Relaxed crystal structures

GaSiSe3 (R-3), relaxed in r2SCAN+rVV10:
{"group": "R-3", "cell": {"a": 6.316, "c": 19.908}, "sites": [["Ga", "6c", 0, 0, 0.3333], ["Si", "6c", 0, 0, 0.0568], ["Se", "18f", 0.3514, 0.0008, 0.0835]]}
